Relaxed structures: CaMgAsBr

In CaMgAsBr, one As atom in 8 was replaced by P, S or Te. All runs used one cell of 32 atoms, in which the atoms and the lattice relaxed.

P substituting for As in CaMgAsBr (Pmm2), 1 in 8, relaxed in PBE (VASP):
{"group": "Fmm2", "cell": {"a": 18.264, "b": 18.955, "c": 12.316}, "sites": [["As", "4a", 0, 0, 0.7322], ["As", "8b", 0.25, 0.25, 0.2318], ["As", "8c", 0, 0.2483, 0.2306], ["As", "8d", 0.2482, 0, 0.2315], ["Br", "16e", 0.1242, 0.1242, 0.4586], ["Br", "16e", 0.1242, 0.1243, 0.9593], ["Ca", "8c", 0, 0.1211, 0.111], ["Ca", "8c", 0, 0.1256, 0.609], ["Ca", "16e", 0.2499, 0.125, 0.607], ["Mg", "8d", 0.1218, 0, 0.3173], ["Mg", "8d", 0.126, 0, 0.8191], ["Mg", "16e", 0.1247, 0.2496, 0.3198], ["P", "4a", 0, 0, 0.2331]]}

S substituting for As in CaMgAsBr (Pmm2), 1 in 8, relaxed in PBE (VASP):
{"group": "Fmm2", "cell": {"a": 18.371, "b": 18.934, "c": 12.24}, "sites": [["As", "4a", 0, 0, 0.743], ["As", "8b", 0.25, 0.25, 0.2333], ["As", "8c", 0, 0.244, 0.2296], ["As", "8d", 0.2451, 0, 0.2268], ["Br", "16e", 0.1196, 0.1175, 0.4582], ["Br", "16e", 0.1244, 0.1244, 0.9599], ["Ca", "8c", 0, 0.1195, 0.1079], ["Ca", "8c", 0, 0.1252, 0.6187], ["Ca", "16e", 0.2484, 0.1261, 0.6048], ["Mg", "8d", 0.1234, 0, 0.3217], ["Mg", "8d", 0.1294, 0, 0.8158], ["Mg", "16e", 0.1245, 0.2493, 0.3164], ["S", "4a", 0, 0, 0.2366]]}

Te substituting for As in CaMgAsBr (Pmm2), 1 in 8, relaxed in PBE (VASP):
{"group": "Fmm2", "cell": {"a": 18.855, "b": 19.26, "c": 11.917}, "sites": [["As", "4a", 0, 0, 0.7496], ["As", "8b", 0.25, 0.25, 0.2342], ["As", "8c", 0, 0.2493, 0.2364], ["As", "8d", 0.2476, 0, 0.7277], ["Br", "16e", 0.121, 0.1183, 0.4603], ["Br", "16e", 0.1293, 0.1268, 0.9588], ["Ca", "8c", 0, 0.1224, 0.6188], ["Ca", "8c", 0, 0.1357, 0.0875], ["Ca", "16e", 0.2469, 0.1262, 0.6067], ["Mg", "8d", 0.1266, 0, 0.8213], ["Mg", "8d", 0.1351, 0, 0.3277], ["Mg", "16e", 0.1256, 0.2491, 0.3147], ["Te", "4a", 0, 0, 0.2258]]}
